Relaxed crystal structures

TcAuAl2 (P4/mmm), relaxed in r2SCAN:
{"group": "P4/mmm", "cell": {"a": 4.206, "c": 3.285}, "sites": [["Tc", "1a", 0, 0, 0], ["Au", "1c", 0.5, 0.5, 0], ["Al", "2e", 0, 0.5, 0.5]]}

YRhAl2 (Cmcm), relaxed in r2SCAN:
{"group": "Cmcm", "cell": {"a": 4.185, "b": 10.095, "c": 7.134}, "sites": [["Y", "4c", 0, 0.0628, 0.25], ["Rh", "4c", 0, 0.7867, 0.25], ["Al", "8f", 0, 0.3429, 0.0557]]}

CaAuAl2 (Cmcm), relaxed in r2SCAN:
{"group": "Cmcm", "cell": {"a": 4.349, "b": 10.433, "c": 7.078}, "sites": [["Ca", "4c", 0, 0.0705, 0.25], ["Au", "4c", 0, 0.7869, 0.25], ["Al", "8f", 0, 0.3576, 0.0555]]}

ScPdAl2 (Cmcm), relaxed in r2SCAN:
{"group": "Cmcm", "cell": {"a": 4.206, "b": 9.745, "c": 6.752}, "sites": [["Sc", "4c", 0, 0.0735, 0.25], ["Pd", "4c", 0, 0.7923, 0.25], ["Al", "8f", 0, 0.3622, 0.0504]]}

TiAuAl2 (P4/mmm), relaxed in PBEsol:
{"group": "P4/mmm", "cell": {"a": 4.04, "c": 3.808}, "sites": [["Ti", "1a", 0, 0, 0], ["Au", "1c", 0.5, 0.5, 0], ["Al", "2e", 0, 0.5, 0.5]]}

SrPtAl2 (Cmcm), relaxed in PBEsol:
{"group": "Cmcm", "cell": {"a": 4.206, "b": 11.273, "c": 7.326}, "sites": [["Sr", "4c", 0, 0.0499, 0.25], ["Pt", "4c", 0, 0.7787, 0.25], ["Al", "8f", 0, 0.3232, 0.06]]}

TiTcAl2 (P4/mmm), relaxed in PBEsol:
{"group": "P4/mmm", "cell": {"a": 3.779, "c": 4.11}, "sites": [["Tc", "1a", 0, 0, 0], ["Ti", "1c", 0.5, 0.5, 0], ["Al", "2e", 0, 0.5, 0.5]]}

CaAgAl2 (Cmcm), relaxed in r2SCAN:
{"group": "Cmcm", "cell": {"a": 4.499, "b": 10.336, "c": 7.029}, "sites": [["Ca", "4c", 0, 0.0787, 0.25], ["Ag", "4c", 0, 0.7905, 0.25], ["Al", "8f", 0, 0.3669, 0.0577]]}

CaCuAl2 (R-3m), relaxed in r2SCAN:
{"group": "R-3m", "cell": {"a": 5.511, "c": 25.281}, "sites": [["Ca", "3a", 0, 0, 0], ["Ca", "6c", 0, 0, 0.144], ["Cu", "3b", 0, 0, 0.5], ["Cu", "6c", 0, 0, 0.3345], ["Al", "18h", 0.5, 0.5, 0.079]]}

CaCuAl2 (Cmcm), relaxed in r2SCAN:
{"group": "Cmcm", "cell": {"a": 4.03, "b": 18.378, "c": 4.289}, "sites": [["Ca", "4c", 0, 0.11, 0.25], ["Cu", "4c", 0, 0.3275, 0.25], ["Al", "4c", 0, 0.4616, 0.25], ["Al", "4c", 0, 0.7488, 0.25]]}
